Relaxed structures from a DFT study of interstitial H in amorphous In-Ga-Zn oxide (In:Ga:Zn = 5:1:6)

They can include metastable forms and reference structures, such as a clean host or a free molecule. Learned potentials proposed many of the starting structures, and made any amorphous part.

A periodic cell (Ga6HIn30O90Zn36, charge +1), relaxed in r2SCAN:
163
Lattice="12.7547 0 0 0 12.7547 0 0 0 12.7547" pbc="T T T"
In 1.29 11.606 0.033
Zn 12.482 8.416 0.058
O 7.245 0.804 0.177
In 8.78 2.375 0.24
Zn 4.909 10.12 0.162
O 2.069 1.028 0.253
Zn 10.294 6.096 0.436
O 0.939 4.292 0.519
Zn 9.812 9.502 0.593
O 6.866 3.321 0.71
In 11.773 3.434 0.752
O 3.282 11.348 1.009
In 6.387 5.221 1.432
O 9.198 11.213 1.445
Zn 3.035 4.58 1.491
O 6.91 7.381 1.475
O 6.291 10.175 1.536
O 4.701 1.051 1.6
O 9.946 7.742 1.589
O 12.672 12.036 1.582
Zn 0.539 5.752 1.779
O 0.376 7.728 1.76
O 3.579 8.687 1.822
In 10.636 0.253 1.9
O 12.021 1.978 2.134
H 4.222 0.429 2.171
In 6.81 1.103 2.163
In 1.198 1.3 2.153
O 11.479 5.148 2.173
O 8.918 1.767 2.316
O 4.734 4.825 2.648
Ga 3.183 10.46 2.58
O 2.404 2.918 2.738
O 8.061 5.07 2.733
In 5.538 8.587 2.72
Zn 7.881 10.535 2.773
O 2.133 5.719 2.883
In 8.41 7.099 3.047
In 11.486 7.846 3.095
In 1.953 7.797 3.276
In 4.377 2.748 3.475
O 1.728 9.927 3.544
O 7.204 12.244 3.479
O 6.4 2.521 3.622
In 12.745 11.272 3.577
O 1.602 12.684 3.636
O 11.254 9.785 3.666
In 8.342 3.265 3.769
O 4.536 10.447 3.858
O 10.712 12.554 3.891
Ga 11.233 4.889 4.023
O 8.192 9.028 4.002
Zn 1.706 4.121 4.137
O 6.22 7.068 4.054
O 10.221 6.55 4.247
O 4.213 0.845 4.441
Zn 8.781 0.104 4.508
Zn 5.533 12.066 4.522
In 4.48 5.848 4.591
O 0.27 7.573 4.608
O 3.556 7.729 4.611
O 10.132 3.641 4.675
O 0.09 4.688 4.901
Zn 9.726 9.898 4.946
O 3.55 4.033 5.043
Ga 2.551 0.388 5.117
O 8.352 1.756 5.468
Zn 12.632 9.209 5.636
In 3.459 9.622 5.623
O 12.668 11.205 5.751
Zn 11.083 12.28 5.818
O 9.219 11.513 5.936
O 1.831 1.817 6.016
In 6.575 7.787 5.968
Zn 0.436 6.246 6.068
Zn 10.054 2.412 6.222
Zn 10.048 7.059 6.156
O 10.762 8.875 6.295
O 5.505 9.479 6.286
O 2.975 11.704 6.272
O 6.17 12.469 6.31
Zn 3.346 2.862 6.591
O 1.638 9.236 6.621
O 5.078 6.367 6.702
In 6.672 1.753 6.797
O 8.201 6.846 6.836
O 11.265 1.099 6.871
O 6.533 3.815 6.872
O 11.491 6.184 7.054
Zn 7.82 11.759 7.206
Zn 0.335 1.809 7.253
Zn 8.155 4.803 7.263
Zn 1.23 11.218 7.29
Zn 4.447 12.46 7.309
O 9.692 3.756 7.571
O 1.705 6.482 7.596
O 4.599 1.614 7.705
Zn 3.548 7.092 7.732
Ga 11.22 4.655 7.949
O 0.022 3.601 8.163
O 3.439 3.913 8.175
Zn 10.893 9.025 8.156
Zn 5.663 9.822 8.176
O 0.593 0.09 8.274
In 5.456 4.893 8.342
Zn 1.108 8.312 8.273
O 7.509 0.718 8.475
Zn 11.362 12.641 8.521
Zn 1.747 4.762 8.575
O 3.988 8.815 8.604
O 7.378 10.55 8.639
Zn 8.012 7.203 8.927
O 4.691 11.444 8.934
O 7.566 5.319 9.127
O 1.352 10.245 9.128
O 10.79 10.826 9.106
Ga 4.027 2.371 9.348
O 9.586 8.204 9.37
O 12.294 8.249 9.381
O 4.243 6.254 9.496
Zn 8.817 1.132 9.848
O 10.706 1.214 9.776
O 10.913 5.034 9.8
Zn 1.525 0.196 9.924
In 6.335 12.301 9.92
In 3.233 10.282 10.003
O 2.408 1.913 10.065
O 5.12 3.736 10.132
Zn 12.359 3.668 10.138
Zn 4.961 7.916 10.141
O 6.815 8.163 10.107
In 8.885 10.088 10.09
Zn 10.961 7.103 10.408
In 12.419 10.166 10.437
O 1.403 4.571 10.488
In 8.977 4.633 10.61
O 5.067 1.199 10.723
O 8.319 12.07 10.758
O 8.147 2.723 10.909
O 2.703 11.937 11.131
O 12.716 12.234 11.183
Ga 11.519 0.871 11.364
In 4.083 5.351 11.373
O 4.113 9.039 11.523
O 12.496 2.455 11.628
In 6.096 2.759 11.671
O 9.044 6.446 11.668
Zn 0.904 5.851 11.818
In 1.904 2.865 11.87
O 5.643 11.563 11.856
O 11.137 9.51 11.96
O 11.946 6.638 12.087
In 7.323 7.568 12.089
O 8.242 9.521 12.08
O 5.936 5.894 12.202
O 1.224 9.555 12.167
In 4.072 0.228 12.387
O 2.633 6.455 12.456
O 3.747 3.672 12.61
O 10.317 0.934 12.718
O 10.007 4.086 12.654
Zn 2.706 8.335 12.732
In 7.646 11.51 12.718

A periodic cell (Ga6HIn30O90Zn36, charge +1), relaxed in HSE06:
163
Lattice="12.7547 0 0 0 12.7547 0 0 0 12.7547" pbc="T T T"
In 1.3 11.598 0.041
Zn 12.501 8.417 0.061
O 7.267 0.833 0.163
In 8.802 2.394 0.244
Zn 4.909 10.158 0.156
O 2.074 1.025 0.258
Zn 10.317 6.107 0.42
O 0.934 4.302 0.521
O 6.902 3.379 0.637
Zn 9.812 9.508 0.572
In 11.788 3.439 0.759
O 3.287 11.339 1.023
In 6.383 5.228 1.433
O 9.19 11.226 1.414
Zn 3.028 4.572 1.501
O 6.941 7.382 1.477
O 6.287 10.17 1.529
O 4.724 1.034 1.56
O 9.969 7.749 1.587
O 12.68 12.025 1.584
Zn 0.54 5.755 1.793
O 0.371 7.726 1.779
In 10.653 0.26 1.891
O 3.596 8.659 1.854
H 4.238 0.435 2.14
In 6.818 1.101 2.142
In 1.213 1.299 2.148
O 12.043 1.967 2.107
O 11.485 5.136 2.176
O 8.911 1.786 2.301
O 4.733 4.831 2.645
Ga 3.206 10.43 2.58
O 2.413 2.909 2.744
In 5.571 8.585 2.688
Zn 7.88 10.549 2.745
O 8.022 5.091 2.768
O 2.136 5.725 2.895
In 8.432 7.108 3.026
In 11.486 7.86 3.101
In 1.935 7.797 3.3
O 6.398 2.543 3.549
In 4.381 2.758 3.481
O 1.731 9.928 3.525
O 7.189 12.255 3.456
In 0.008 11.268 3.567
In 8.335 3.269 3.75
O 11.276 9.789 3.679
O 1.572 12.711 3.651
O 4.536 10.427 3.874
O 10.675 12.557 3.863
Ga 11.231 4.891 4.022
O 8.213 9.029 3.95
Zn 1.71 4.117 4.143
O 6.159 7.099 4.056
O 10.225 6.555 4.236
O 4.207 0.851 4.413
Zn 8.757 0.114 4.503
Zn 5.525 12.073 4.513
O 10.125 3.634 4.64
In 4.437 5.86 4.57
O 0.254 7.582 4.615
O 3.464 7.694 4.697
O 0.088 4.696 4.894
Zn 9.72 9.897 4.941
O 3.563 4.031 5.04
Ga 2.555 0.396 5.109
O 8.322 1.773 5.459
Zn 12.615 9.227 5.63
In 3.452 9.616 5.627
O 12.662 11.222 5.731
Zn 11.077 12.297 5.777
O 9.208 11.518 5.921
O 1.849 1.818 6.024
In 6.525 7.731 5.984
Zn 0.422 6.253 6.076
Zn 10.043 2.415 6.2
Zn 10.036 7.062 6.15
O 10.745 8.878 6.302
O 5.478 9.426 6.316
O 2.985 11.71 6.256
O 6.166 12.472 6.308
Zn 3.364 2.863 6.6
O 1.627 9.268 6.627
O 5.066 6.319 6.705
In 6.682 1.739 6.829
O 8.178 6.847 6.835
O 11.257 1.096 6.858
O 6.53 3.785 6.924
O 11.474 6.18 7.053
Zn 0.331 1.805 7.238
Zn 7.809 11.736 7.198
Zn 8.145 4.796 7.286
Zn 1.231 11.229 7.278
Zn 4.447 12.456 7.316
O 9.698 3.764 7.542
O 1.7 6.487 7.613
O 4.605 1.608 7.721
Zn 3.555 7.064 7.748
Ga 11.216 4.654 7.945
O 0.01 3.6 8.158
O 3.44 3.898 8.196
Zn 10.882 9.039 8.164
Zn 5.645 9.802 8.195
O 0.599 0.093 8.275
Zn 1.128 8.329 8.28
In 5.455 4.872 8.367
O 7.509 0.701 8.485
Zn 11.374 12.649 8.522
Zn 1.743 4.758 8.585
O 3.966 8.792 8.641
O 7.371 10.539 8.643
Zn 8.007 7.202 8.937
O 4.688 11.43 8.942
O 7.573 5.315 9.145
O 10.784 10.83 9.12
O 1.354 10.261 9.15
Ga 4.032 2.365 9.362
O 9.582 8.206 9.383
O 12.297 8.273 9.37
O 4.259 6.224 9.516
O 10.718 1.199 9.791
O 10.9 5.03 9.793
Zn 1.523 0.191 9.937
Zn 8.829 1.119 9.852
In 6.333 12.283 9.912
In 3.228 10.277 10.015
O 2.431 1.895 10.098
Zn 12.345 3.654 10.134
O 6.799 8.147 10.116
In 8.879 10.086 10.082
O 5.135 3.719 10.154
Zn 4.943 7.899 10.17
Zn 10.992 7.105 10.383
In 12.416 10.174 10.439
O 1.374 4.546 10.486
In 8.984 4.642 10.619
O 5.084 1.187 10.721
O 8.311 12.062 10.744
O 8.19 2.726 10.899
O 2.711 11.928 11.145
O 12.724 12.231 11.197
Ga 11.529 0.867 11.378
In 4.099 5.338 11.396
O 4.118 9.06 11.532
O 12.499 2.451 11.637
In 6.157 2.714 11.637
O 9.021 6.427 11.69
Zn 0.916 5.843 11.81
In 1.895 2.866 11.873
O 5.665 11.59 11.863
O 11.164 9.524 11.97
O 11.958 6.649 12.072
In 7.328 7.574 12.088
O 8.24 9.529 12.063
O 5.894 5.962 12.243
O 1.238 9.559 12.186
In 4.066 0.234 12.373
O 2.637 6.468 12.419
O 3.709 3.684 12.612
O 10.318 0.932 12.722
O 10.035 4.082 12.654
Zn 2.729 8.336 12.744
In 7.666 11.534 12.695

A periodic cell (Ga6In30O90Zn36), relaxed in r2SCAN:
162
Lattice="12.7547 0 0 0 12.7547 0 0 0 12.7547" pbc="T T T"
In 1.297 11.633 0.037
O 7.29 0.853 0.131
Zn 12.48 8.438 0.072
In 8.808 2.399 0.241
Zn 4.911 10.149 0.194
O 2.016 1.049 0.266
Zn 10.286 6.113 0.444
O 0.926 4.334 0.512
O 6.945 3.418 0.648
Zn 9.805 9.511 0.61
In 11.787 3.45 0.776
O 3.258 11.336 1.011
In 6.389 5.251 1.431
Zn 3.025 4.597 1.506
O 6.911 7.397 1.502
O 9.186 11.22 1.46
O 4.752 1.267 1.566
O 9.951 7.754 1.605
O 6.261 10.14 1.586
O 12.676 12.041 1.606
Zn 0.547 5.769 1.802
O 0.377 7.748 1.771
O 3.553 8.717 1.84
In 10.628 0.268 1.916
In 6.756 1.122 2.123
O 12.01 1.985 2.149
In 1.191 1.291 2.176
O 11.486 5.166 2.193
O 8.905 1.761 2.311
O 4.729 4.828 2.612
Ga 3.184 10.519 2.612
O 2.34 2.944 2.728
O 8.076 5.083 2.733
In 5.492 8.562 2.765
Zn 7.837 10.541 2.782
O 2.135 5.739 2.908
In 8.406 7.11 3.067
In 11.491 7.848 3.111
In 4.352 2.624 3.305
In 1.969 7.821 3.281
O 7.188 12.268 3.463
O 6.394 2.54 3.635
O 1.735 9.947 3.578
In 12.744 11.285 3.603
O 11.266 9.786 3.691
O 1.604 12.695 3.678
In 8.326 3.261 3.76
O 4.522 10.489 3.894
O 10.712 12.556 3.904
Ga 11.231 4.892 4.039
O 8.2 9.041 4.01
O 6.244 7.041 4.073
Zn 1.719 4.117 4.173
O 10.226 6.558 4.267
Zn 8.758 0.107 4.5
Zn 5.503 12.148 4.492
O 4.216 0.926 4.606
In 4.486 5.801 4.567
O 0.286 7.584 4.619
O 3.631 7.748 4.559
O 10.126 3.635 4.664
O 0.09 4.696 4.918
O 3.569 3.99 4.991
Zn 9.721 9.909 4.954
Ga 2.538 0.411 5.166
O 8.355 1.754 5.48
Zn 12.631 9.217 5.649
In 3.458 9.634 5.63
O 12.658 11.212 5.783
Zn 11.07 12.291 5.834
O 9.212 11.525 5.94
In 6.545 7.761 5.992
O 1.818 1.843 6.058
Zn 0.439 6.256 6.081
Zn 10.054 2.416 6.22
Zn 10.039 7.071 6.172
O 10.758 8.885 6.309
O 5.485 9.455 6.322
O 2.961 11.708 6.307
O 6.175 12.46 6.304
Zn 3.413 2.847 6.553
O 1.643 9.231 6.63
O 5.056 6.346 6.706
In 6.658 1.748 6.783
O 11.268 1.109 6.886
O 6.537 3.81 6.897
O 8.195 6.851 6.853
O 11.491 6.203 7.068
Zn 7.808 11.76 7.215
Zn 0.337 1.823 7.29
Zn 8.15 4.805 7.28
Zn 1.231 11.229 7.316
Zn 4.462 12.454 7.311
O 9.698 3.77 7.562
O 1.709 6.486 7.608
O 4.608 1.604 7.733
Zn 3.554 7.099 7.754
Ga 11.216 4.672 7.958
O 0.013 3.62 8.181
O 3.453 3.904 8.162
Zn 10.898 9.035 8.169
Zn 5.664 9.809 8.21
O 0.597 0.1 8.308
Zn 1.131 8.324 8.294
In 5.45 4.88 8.363
O 7.49 0.719 8.483
Zn 11.369 12.645 8.535
Zn 1.763 4.748 8.575
O 3.969 8.823 8.644
O 7.392 10.528 8.626
Zn 8.003 7.217 8.942
O 4.707 11.443 8.948
O 7.559 5.334 9.138
O 1.365 10.261 9.149
O 10.793 10.831 9.118
Ga 4.03 2.368 9.371
O 9.59 8.205 9.384
O 12.303 8.265 9.389
O 4.248 6.257 9.504
Zn 8.81 1.145 9.839
O 10.702 1.214 9.782
O 10.893 5.057 9.807
Zn 1.555 0.214 9.953
O 2.378 1.961 10.048
In 3.241 10.324 10.045
In 6.306 12.335 9.961
O 6.806 8.185 10.114
In 8.874 10.092 10.091
O 5.124 3.735 10.165
Zn 12.352 3.704 10.156
Zn 4.948 7.921 10.174
Zn 10.967 7.111 10.407
O 1.393 4.6 10.489
In 12.424 10.18 10.452
In 8.956 4.65 10.632
O 5.029 1.196 10.75
O 8.312 12.073 10.744
O 8.16 2.731 10.896
O 2.746 11.992 11.176
O 12.72 12.248 11.188
Ga 11.525 0.886 11.368
In 4.07 5.363 11.382
O 4.125 9.069 11.547
O 12.487 2.478 11.634
In 6.095 2.708 11.709
O 9.01 6.456 11.697
Zn 0.895 5.881 11.821
In 1.895 2.879 11.876
O 5.663 11.602 11.923
O 11.135 9.537 11.98
O 11.932 6.666 12.091
In 7.302 7.604 12.112
O 8.24 9.541 12.092
O 5.882 5.983 12.224
O 1.217 9.579 12.162
O 2.617 6.501 12.439
In 4.092 0.29 12.582
O 3.71 3.709 12.616
O 10.326 0.929 12.723
O 10.036 4.108 12.655
Zn 2.707 8.372 12.748
In 7.674 11.55 12.717

A periodic cell (Ga6HIn30O90Zn36, charge -1), relaxed in r2SCAN:
163
Lattice="12.7547 0 0 0 12.7547 0 0 0 12.7547" pbc="T T T"
In 4.106 0.293 0.008
In 1.311 11.669 0.068
O 7.274 0.889 0.186
O 1.966 1.061 0.347
In 8.778 2.475 0.259
Zn 10.167 6.191 0.303
Zn 4.823 10.197 0.324
O 6.924 3.502 0.446
O 0.845 4.453 0.461
Zn 9.712 9.479 0.608
In 11.766 3.529 0.798
O 3.213 11.301 1.117
In 6.348 5.252 1.335
O 6.89 7.373 1.454
O 9.106 11.174 1.476
Zn 2.986 4.623 1.642
O 9.928 7.743 1.56
O 0.334 7.772 1.688
O 3.505 8.426 1.688
O 6.146 10.073 1.733
O 12.69 12.139 1.665
Zn 0.553 5.814 1.804
In 10.606 0.359 1.943
O 4.688 0.884 2.029
In 6.754 1.074 2.187
In 1.149 1.314 2.233
O 11.989 2.065 2.198
O 8.898 1.791 2.313
O 11.503 5.203 2.25
O 4.742 4.829 2.617
O 8.073 5.065 2.642
In 5.326 8.398 2.675
O 2.315 2.943 2.784
Zn 7.744 10.467 2.825
Ga 3.002 11.145 2.923
O 2.111 5.78 2.971
In 8.368 7.088 3.024
In 11.492 7.799 3.079
In 2.01 7.931 3.168
In 4.342 2.597 3.371
O 1.647 9.994 3.446
O 7.22 12.237 3.516
O 6.399 2.601 3.565
O 11.174 9.756 3.565
In 12.654 11.228 3.566
O 1.902 12.615 3.614
In 8.313 3.298 3.755
O 10.757 12.561 3.896
O 6.257 6.983 4.03
Ga 11.219 4.898 4.065
O 8.172 8.98 4.072
O 4.369 10.695 4.064
Zn 1.687 4.103 4.25
O 10.202 6.567 4.264
Zn 8.784 0.074 4.528
In 4.461 5.809 4.541
O 3.726 7.853 4.462
Zn 5.531 12.226 4.549
O 0.327 7.607 4.564
O 10.091 3.659 4.691
O 4.291 1.051 4.85
Zn 9.736 9.848 4.912
O 3.551 4.003 4.99
O 0.055 4.69 4.972
Ga 2.612 0.414 5.258
O 8.331 1.736 5.441
Zn 12.718 9.195 5.663
In 3.526 9.626 5.744
O 12.701 11.225 5.719
Zn 11.096 12.27 5.848
O 1.753 1.882 5.919
In 6.569 7.724 5.925
O 9.282 11.466 5.902
Zn 0.446 6.291 6.07
Zn 10.002 2.405 6.226
Zn 10.044 7.094 6.163
O 10.83 8.892 6.274
O 2.98 11.733 6.41
O 6.264 12.34 6.359
Zn 3.464 2.77 6.494
O 5.082 6.27 6.628
O 1.665 9.265 6.649
O 5.457 9.281 6.616
In 6.687 1.659 6.827
O 8.212 6.85 6.845
O 11.246 1.112 6.858
O 6.579 3.728 6.942
O 11.486 6.229 7.079
Zn 0.324 1.867 7.215
Zn 7.953 11.695 7.241
Zn 8.15 4.818 7.268
Zn 1.227 11.28 7.324
Zn 4.579 12.312 7.4
O 1.728 6.397 7.539
O 4.595 1.507 7.621
O 9.691 3.768 7.562
Zn 3.588 6.958 7.682
Ga 11.219 4.67 7.921
O 12.746 3.603 8.14
O 3.472 3.791 8.129
Zn 10.988 9.061 8.131
O 0.625 0.213 8.271
O 7.737 0.629 8.381
In 5.47 4.782 8.376
Zn 1.426 8.364 8.415
Zn 1.797 4.687 8.539
Zn 5.981 9.532 8.463
Zn 11.43 12.715 8.539
O 7.643 10.52 8.739
O 3.414 8.622 8.798
Zn 8.014 7.246 8.95
O 4.885 11.151 8.938
O 7.556 5.35 9.12
O 10.907 10.868 9.071
O 1.406 10.568 9.199
Ga 4.11 2.246 9.316
O 12.445 8.34 9.323
O 4.266 6.147 9.404
O 9.653 8.192 9.351
Zn 8.893 1.155 9.815
O 10.791 1.278 9.802
O 10.894 5.049 9.779
Zn 1.585 0.172 9.946
O 6.537 8.175 9.858
In 6.503 12.159 9.891
O 2.496 1.877 10.121
Zn 12.325 3.608 10.11
In 3.291 10.381 10.078
O 5.407 1.102 10.187
O 5.062 3.69 10.225
Zn 11.103 7.081 10.195
Zn 4.638 7.837 10.217
In 9.171 10.123 10.235
O 1.348 4.501 10.434
In 12.496 10.227 10.445
In 8.934 4.656 10.602
O 8.453 12.089 10.832
O 8.242 2.699 10.864
O 12.733 12.284 11.227
In 3.971 5.311 11.315
O 2.809 12.021 11.264
Ga 11.54 0.912 11.42
In 6.153 2.474 11.572
O 4.158 9.148 11.58
O 12.489 2.498 11.686
Zn 0.798 5.868 11.695
O 8.79 6.447 11.659
O 10.971 9.629 11.847
In 1.898 2.863 11.887
O 2.483 6.707 11.879
O 11.837 6.726 11.985
In 7.116 7.654 12.018
O 5.666 11.633 11.999
O 8.128 9.511 12.057
O 5.671 6.145 12.202
O 1.101 9.636 12.164
H 4.519 1.981 12.409
O 10.024 4.177 12.647
O 3.507 3.903 12.731
Zn 2.656 8.397 12.684
Zn 12.368 8.462 12.749
In 7.655 11.572 12.736
O 10.31 0.984 12.751

A periodic cell (Ga6HIn30O90Zn36, charge -1), relaxed in HSE06:
163
Lattice="12.7547 0 0 0 12.7547 0 0 0 12.7547" pbc="T T T"
In 4.104 0.305 0.014
O 10.32 0.983 0.016
Zn 12.369 8.46 -0.001
In 1.323 11.668 0.07
O 7.295 0.912 0.191
O 1.976 1.069 0.339
In 8.79 2.487 0.256
Zn 10.187 6.191 0.294
Zn 4.826 10.227 0.326
O 6.956 3.544 0.397
O 0.857 4.471 0.464
Zn 9.69 9.468 0.591
In 11.792 3.546 0.793
O 3.208 11.314 1.132
In 6.361 5.244 1.342
O 6.907 7.353 1.447
O 9.05 11.134 1.462
Zn 2.988 4.608 1.639
O 9.935 7.738 1.563
O 0.316 7.768 1.704
O 3.477 8.373 1.697
O 12.709 12.16 1.671
Zn 0.547 5.816 1.825
O 6.082 10.024 1.773
In 10.652 0.446 1.966
O 4.701 0.909 2.014
In 6.758 1.072 2.179
In 1.185 1.31 2.224
O 12.042 2.092 2.19
O 8.909 1.811 2.303
O 11.506 5.188 2.252
O 4.742 4.85 2.603
In 5.306 8.323 2.629
O 8.058 5.078 2.671
O 2.337 2.934 2.784
Zn 7.699 10.449 2.805
Ga 2.986 11.145 2.932
O 2.113 5.777 2.976
In 8.373 7.095 3.017
In 11.485 7.808 3.087
In 1.994 7.929 3.181
In 4.354 2.596 3.374
O 1.625 9.995 3.415
O 6.408 2.626 3.506
In 12.648 11.229 3.549
O 7.201 12.239 3.499
O 11.192 9.753 3.586
O 1.905 12.624 3.618
In 8.315 3.3 3.743
O 10.741 12.561 3.873
O 6.226 6.99 4.029
O 8.187 8.969 4.047
Ga 11.22 4.893 4.063
O 4.325 10.725 4.1
Zn 1.695 4.103 4.241
O 10.209 6.564 4.257
Zn 8.758 0.068 4.524
In 4.433 5.813 4.528
O 3.693 7.845 4.479
O 0.32 7.611 4.567
Zn 5.525 12.229 4.557
O 10.095 3.641 4.66
O 4.293 1.064 4.848
Zn 9.73 9.841 4.913
O 3.565 4.002 4.98
O 0.058 4.692 4.96
Ga 2.621 0.414 5.258
O 8.31 1.74 5.433
Zn 12.711 9.211 5.648
In 3.524 9.624 5.747
O 12.703 11.237 5.695
Zn 11.095 12.278 5.822
O 1.765 1.875 5.931
In 6.526 7.685 5.93
O 9.278 11.47 5.892
Zn 0.43 6.288 6.074
Zn 9.994 2.401 6.21
Zn 10.036 7.096 6.158
O 10.824 8.892 6.285
O 2.982 11.744 6.421
O 6.266 12.348 6.365
Zn 3.471 2.772 6.496
O 5.06 6.245 6.619
O 5.441 9.249 6.623
O 1.665 9.282 6.65
O 8.189 6.853 6.835
O 11.236 1.103 6.856
In 6.698 1.654 6.852
O 6.577 3.712 6.971
O 11.47 6.221 7.079
Zn 0.318 1.858 7.209
Zn 7.955 11.693 7.241
Zn 8.142 4.814 7.283
Zn 1.232 11.284 7.325
Zn 4.581 12.318 7.407
O 9.693 3.774 7.533
O 1.72 6.393 7.547
O 4.61 1.512 7.63
Zn 3.584 6.94 7.705
Ga 11.212 4.666 7.922
O 12.731 3.597 8.139
O 3.474 3.786 8.138
Zn 10.981 9.07 8.142
O 0.622 0.211 8.277
O 7.748 0.626 8.383
In 5.466 4.769 8.38
Zn 1.427 8.362 8.412
Zn 1.788 4.675 8.542
Zn 5.971 9.537 8.468
Zn 11.435 12.723 8.553
O 7.637 10.524 8.744
O 3.407 8.617 8.818
Zn 8.004 7.246 8.943
O 4.883 11.156 8.956
O 7.561 5.348 9.127
O 10.902 10.869 9.093
O 1.409 10.584 9.221
Ga 4.125 2.243 9.322
O 12.446 8.356 9.323
O 4.292 6.136 9.412
O 9.644 8.194 9.357
Zn 8.898 1.162 9.82
O 10.797 1.269 9.828
O 10.874 5.041 9.775
O 6.525 8.167 9.857
In 6.506 12.157 9.889
Zn 1.588 0.163 9.955
O 2.519 1.863 10.131
Zn 12.306 3.602 10.112
In 3.289 10.381 10.085
O 5.443 1.109 10.179
O 5.078 3.683 10.226
Zn 11.109 7.087 10.191
Zn 4.625 7.836 10.236
In 9.163 10.117 10.23
O 1.323 4.48 10.431
In 12.494 10.228 10.454
In 8.928 4.66 10.607
O 8.448 12.084 10.82
O 8.259 2.707 10.865
O 12.739 12.281 11.244
In 4.005 5.306 11.32
O 2.822 12.014 11.28
Ga 11.55 0.909 11.44
In 6.171 2.468 11.57
O 4.157 9.171 11.588
O 12.496 2.496 11.698
Zn 0.83 5.867 11.693
O 8.789 6.431 11.669
O 2.515 6.719 11.817
O 10.973 9.622 11.847
In 1.899 2.863 11.87
O 11.856 6.725 11.974
In 7.128 7.642 12.008
O 8.112 9.506 12.03
O 5.688 11.661 12.026
O 5.668 6.167 12.219
O 1.096 9.644 12.174
H 4.529 1.987 12.396
O 3.492 3.907 12.707
O 10.046 4.166 12.653
Zn 2.664 8.389 12.677
In 7.681 11.6 12.715

A periodic cell (Ga6HIn30O90Zn36, charge +1), relaxed in r2SCAN:
163
Lattice="12.7547 0 0 0 12.7547 0 0 0 12.7547" pbc="T T T"
Zn 2.722 8.315 0.007
In 1.303 11.598 0.031
Zn 12.496 8.417 0.076
Zn 4.914 10.131 0.145
O 7.24 0.824 0.171
O 2.033 1.022 0.262
In 8.764 2.375 0.262
Zn 10.291 6.096 0.434
O 0.909 4.318 0.509
Zn 9.813 9.491 0.581
O 6.885 3.385 0.662
In 11.76 3.426 0.739
O 3.278 11.283 1.01
Zn 3.034 4.895 1.342
In 6.412 5.271 1.369
O 9.206 11.209 1.427
O 6.959 7.397 1.454
O 6.299 10.175 1.523
O 9.946 7.739 1.592
O 12.666 12.02 1.576
O 4.689 1.152 1.655
Zn 0.491 5.733 1.825
O 0.365 7.722 1.783
In 10.621 0.245 1.889
O 3.571 8.624 1.863
In 1.153 1.284 2.15
O 11.977 1.974 2.128
In 6.725 1.05 2.175
O 11.44 5.131 2.174
O 8.855 1.728 2.333
O 4.711 4.931 2.537
Ga 3.193 10.41 2.58
O 2.326 2.891 2.736
O 8.025 5.066 2.747
In 5.567 8.57 2.675
Zn 7.913 10.506 2.75
O 2.106 5.727 2.893
In 4.366 2.833 3.12
In 8.419 7.083 3.054
In 11.472 7.848 3.109
H 4.033 0.461 3.28
In 1.931 7.79 3.319
O 7.22 12.195 3.483
O 1.736 9.929 3.571
In 12.715 11.252 3.574
O 6.327 2.51 3.655
O 11.216 9.785 3.667
O 1.514 12.697 3.672
In 8.284 3.245 3.766
O 4.548 10.349 3.861
O 10.715 12.549 3.884
Ga 11.213 4.869 4.027
O 6.184 7.073 4.043
O 8.179 9.013 4.011
Zn 1.707 4.098 4.111
O 4.152 0.633 4.244
O 10.214 6.541 4.254
Zn 8.79 0.11 4.482
In 4.479 5.829 4.582
O 0.24 7.584 4.632
Zn 5.634 11.833 4.574
O 10.091 3.633 4.66
O 3.463 7.658 4.73
O 3.61 3.974 4.928
O 0.089 4.685 4.884
Zn 9.705 9.901 4.968
Ga 2.472 0.338 5.142
O 8.347 1.744 5.466
Zn 12.617 9.214 5.666
In 3.443 9.586 5.651
O 12.661 11.206 5.763
Zn 11.081 12.292 5.817
O 9.213 11.529 5.939
O 1.893 1.805 6.045
In 6.572 7.793 5.953
Zn 0.435 6.235 6.07
Zn 10.061 2.408 6.206
Zn 10.05 7.052 6.164
O 10.745 8.875 6.306
O 5.507 9.496 6.286
O 2.981 11.692 6.277
O 6.142 12.478 6.299
Zn 3.411 2.908 6.53
O 5.098 6.36 6.699
O 1.617 9.249 6.651
In 6.675 1.763 6.788
O 8.198 6.85 6.826
O 11.297 1.113 6.863
O 6.551 3.82 6.868
O 11.492 6.173 7.059
Zn 7.821 11.791 7.216
Zn 0.372 1.814 7.278
Zn 8.174 4.804 7.26
Zn 1.222 11.206 7.321
Zn 4.437 12.459 7.332
O 9.704 3.746 7.566
O 1.708 6.483 7.595
O 4.601 1.618 7.684
Zn 3.555 7.093 7.704
Ga 11.227 4.646 7.959
O 3.459 3.919 8.145
O 0.044 3.608 8.168
Zn 10.898 9.024 8.166
Zn 5.665 9.812 8.193
O 0.621 0.092 8.293
In 5.478 4.894 8.339
Zn 1.12 8.303 8.299
O 7.493 0.723 8.471
Zn 11.385 12.647 8.519
Zn 1.771 4.764 8.574
O 3.974 8.821 8.603
O 7.377 10.559 8.62
Zn 8.017 7.208 8.908
O 4.692 11.439 8.944
O 7.581 5.324 9.124
O 10.796 10.831 9.104
O 1.361 10.246 9.16
Ga 4.021 2.37 9.341
O 9.586 8.209 9.376
O 12.294 8.25 9.389
O 4.239 6.254 9.474
Zn 8.815 1.135 9.844
O 10.706 1.203 9.771
O 10.922 5.029 9.809
In 6.305 12.328 9.944
Zn 1.558 0.206 9.957
O 2.381 1.958 10.045
In 3.239 10.298 10.04
O 5.138 3.725 10.122
Zn 12.397 3.688 10.145
Zn 4.955 7.911 10.134
O 6.809 8.186 10.065
In 8.875 10.106 10.064
Zn 10.959 7.101 10.413
In 12.417 10.169 10.445
O 1.443 4.603 10.497
In 8.979 4.62 10.616
O 5.02 1.191 10.735
O 8.305 12.081 10.744
O 8.147 2.711 10.906
O 2.746 11.966 11.175
O 12.723 12.235 11.184
In 4.091 5.326 11.323
Ga 11.523 0.874 11.36
O 4.115 9.017 11.534
O 12.503 2.459 11.621
In 6.09 2.706 11.68
O 9.045 6.447 11.661
Zn 0.904 5.85 11.842
In 1.915 2.863 11.897
O 5.647 11.587 11.885
In 7.334 7.597 12.048
O 11.158 9.515 11.978
O 11.948 6.646 12.092
O 8.252 9.536 12.059
O 5.9 5.983 12.169
O 1.248 9.533 12.177
O 2.67 6.404 12.543
In 4.094 0.265 12.566
O 3.74 3.702 12.614
O 10.311 0.942 12.71
O 9.992 4.087 12.653
In 7.656 11.53 12.708
